Relaxed crystal structures

TiCo (Pm-3m), relaxed in OFR2:
{"group": "Pm-3m", "cell": {"a": 2.985}, "sites": [["Ti", "1a", 0, 0, 0], ["Co", "1b", 0.5, 0.5, 0.5]]}
